Relaxed point defects in CuGa2 (P4/mmm)

Each is one defect in a periodic cell, named by the atoms that it adds and removes. Nearby atoms may have rearranged, and its site needn't be the most stable one. Unless it was free, the lattice is the bulk crystal's, which may come from another functional.

One Cu vacancy (Cu15Ga32), relaxed in r2SCAN:
47
Lattice="5.6298 5.6298 -5.7487 5.6298 -5.6298 -5.7487 -5.6298 -5.6298 -5.7487" pbc="T T T"
Ga 4.291 -4.291 -15.663
Ga 4.204 -4.204 -13.135
Cu 2.826 -5.63 -11.497
Cu 2.774 -2.774 -11.497
Cu 5.63 -2.826 -11.497
Ga -1.419 -7.037 -9.868
Ga 1.419 -7.037 -9.868
Ga -1.419 -4.222 -9.868
Ga 1.419 -4.222 -9.868
Ga 4.204 -4.204 -9.86
Ga 4.222 -1.419 -9.868
Ga 7.037 -1.419 -9.868
Ga -1.339 -1.339 -9.915
Ga 1.339 -1.339 -9.915
Ga 1.339 1.339 -9.915
Ga 4.222 1.419 -9.868
Ga 7.037 1.419 -9.868
Ga -1.407 -7.048 -7.378
Ga 1.407 -7.048 -7.378
Ga -1.407 -4.211 -7.378
Ga 1.407 -4.211 -7.378
Ga -1.425 -1.425 -7.386
Ga 1.425 -1.425 -7.386
Ga 4.211 -1.407 -7.378
Ga 7.048 -1.407 -7.378
Ga 1.425 1.425 -7.386
Ga 4.211 1.407 -7.378
Ga 7.048 1.407 -7.378
Ga 4.291 -4.291 -7.331
Cu -2.802 -5.63 -5.749
Cu 0 -5.63 -5.749
Cu 2.802 -5.63 -5.749
Cu -2.856 -2.856 -5.749
Cu 2.856 -2.856 -5.749
Cu 0 -2.803 -5.749
Cu 5.63 -2.802 -5.749
Cu 0 0 -5.749
Cu 2.803 0 -5.749
Cu 5.63 0 -5.749
Cu 5.63 2.802 -5.749
Cu 2.856 2.856 -5.749
Ga -1.425 -1.425 -4.111
Ga 1.425 -1.425 -4.111
Ga 1.425 1.425 -4.111
Ga -1.339 -1.339 -1.583
Ga 1.339 -1.339 -1.583
Ga 1.339 1.339 -1.583

One Ga vacancy (Cu16Ga31), relaxed in r2SCAN:
47
Lattice="5.6298 5.6298 -5.7487 5.6298 -5.6298 -5.7487 -5.6298 -5.6298 -5.7487" pbc="T T T"
Ga 4.348 -4.224 -15.651
Ga 4.261 -4.224 -13.157
Cu 2.815 -5.625 -11.514
Cu 2.815 -2.822 -11.514
Cu 5.612 -2.798 -11.479
Ga 1.408 -7.164 -9.903
Ga -1.368 -7.078 -9.884
Ga -1.393 -4.224 -9.877
Ga 1.408 -4.224 -9.895
Ga 4.208 -4.224 -9.877
Ga -1.368 -1.37 -9.884
Ga 4.183 -1.37 -9.884
Ga 7.037 -1.395 -9.877
Ga 1.408 -1.283 -9.903
Ga 4.097 1.406 -9.903
Ga 7.037 1.406 -9.895
Ga 1.408 1.406 -7.491
Ga 1.408 -7.077 -7.408
Ga -1.409 -7.037 -7.393
Ga -1.398 -4.224 -7.389
Ga 1.408 -4.224 -7.405
Ga 4.213 -4.224 -7.389
Ga -1.409 -1.411 -7.393
Ga 1.408 -1.371 -7.408
Ga 4.224 -1.411 -7.393
Ga 7.037 -1.399 -7.389
Ga 4.184 1.406 -7.408
Ga 7.037 1.406 -7.405
Cu -2.831 -5.614 -5.794
Cu 0.006 -5.631 -5.766
Cu 2.809 -5.631 -5.766
Cu -2.831 -2.833 -5.794
Cu 0.006 -2.816 -5.766
Cu 2.809 -2.816 -5.766
Cu 5.647 -2.833 -5.794
Cu 5.63 0.005 -5.766
Cu 5.63 2.808 -5.766
Cu -0.018 -0.02 -5.73
Cu 2.833 -0.02 -5.73
Cu 2.833 2.832 -5.73
Ga -1.446 -1.448 -4.135
Ga 1.408 -1.423 -4.129
Ga 1.408 1.406 -4.141
Ga -1.405 -1.407 -1.644
Ga 1.408 -1.418 -1.64
Ga 1.408 1.406 -1.638
Cu 0.017 0.015 -0.046
